Relaxed structures: Pm-3m HfRu(110) on F-43m ScPtSb(110)

2 cells of HfRu(110) on 1 of ScPtSb(110), with [1-10] along [1-10]; the film is strained by −1.6% and −1.6% in the plane and +1.3% along its normal. The learned potential PET-MAD placed the film on the substrate, for up to three pairs of terminations. DFT then relaxed up to 6 Å on each side of the interface, with the rest of the substrate held and the rest of the film rigid, and the same atoms of each slab alone.

The interface (12 Hf, 10 Pt, 12 Ru, 10 Sb and 10 Sc atoms), relaxed in r2SCAN+rVV10:
54
Lattice="4.482 0 0 0 6.3384 0 0 0 48" pbc="T T F"
Sb 2.244 6.236 6.867
Sc 2.244 3.084 7.146
Pt 0.001 1.497 7.229
Sb 0 3.183 9.298
Pt 2.238 4.739 9.295
Sc 0.001 6.318 9.279
Sb 2.241 0 11.531
Pt 0 1.585 11.531
Sc 2.241 3.169 11.531
Sc 0 0 13.772
Sb 0 3.169 13.772
Pt 2.241 4.754 13.772
Sb 2.241 0 16.013
Pt 0 1.585 16.013
Sc 2.241 3.169 16.013
Sc 0 0 18.254
Sb 0 3.169 18.254
Pt 2.241 4.754 18.254
Sb 2.241 0 20.495
Pt 0 1.585 20.495
Sc 2.241 3.169 20.495
Sb 0 3.169 22.725
Pt 2.241 4.743 22.735
Sc 0 6.323 22.723
Pt 0 1.572 24.916
Sc 2.241 3.144 24.974
Sb 2.241 6.318 24.984
Sc 0 0.021 27.198
Sb 0 3.071 27.224
Pt 2.24 4.772 27.292
Hf 2.241 3.135 29.456
Hf 2.241 0.033 29.564
Ru 0 1.607 29.56
Ru 0.001 4.792 29.579
Ru 2.241 1.594 31.842
Hf 0 3.172 31.816
Ru 2.241 4.751 31.81
Hf 0 6.338 31.853
Ru 0 1.586 34.136
Hf 2.241 3.167 34.147
Ru 0 4.751 34.127
Hf 2.241 0.002 34.16
Ru 2.241 1.582 36.443
Hf 0 3.166 36.443
Ru 2.241 4.751 36.443
Hf 0 6.336 36.443
Ru 0.001 1.579 38.747
Ru 0.001 4.749 38.747
Hf 2.242 3.165 38.801
Hf 2.242 6.334 38.801
Ru 2.241 1.579 40.893
Ru 2.241 4.748 40.893
Hf 0.001 3.165 41.141
Hf 0.001 6.334 41.141

The strained slab of Pm-3m HfRu(110) alone (12 Hf and 12 Ru atoms), relaxed in r2SCAN+rVV10:
24
Lattice="4.482 0 0 0 6.3384 0 0 0 25.6" pbc="T T F"
Hf 2.241 0.001 7.001
Hf 2.241 3.17 7.001
Ru 0.001 1.586 7.202
Ru 0.001 4.755 7.202
Hf 0.001 0.001 9.324
Hf 0.001 3.171 9.324
Ru 2.242 1.586 9.365
Ru 2.242 4.755 9.365
Hf 2.242 0.002 11.651
Ru 0.001 1.586 11.665
Hf 2.242 3.171 11.651
Ru 0.001 4.755 11.665
Hf 0.001 0.002 13.951
Ru 2.242 1.587 13.951
Hf 0.001 3.171 13.951
Ru 2.242 4.756 13.951
Hf 2.243 0.001 16.309
Ru 0.002 1.584 16.256
Hf 2.243 3.17 16.309
Ru 0.002 4.753 16.256
Ru 2.241 1.584 18.402
Ru 2.241 4.753 18.402
Hf 0.001 0 18.65
Hf 0.001 3.169 18.65
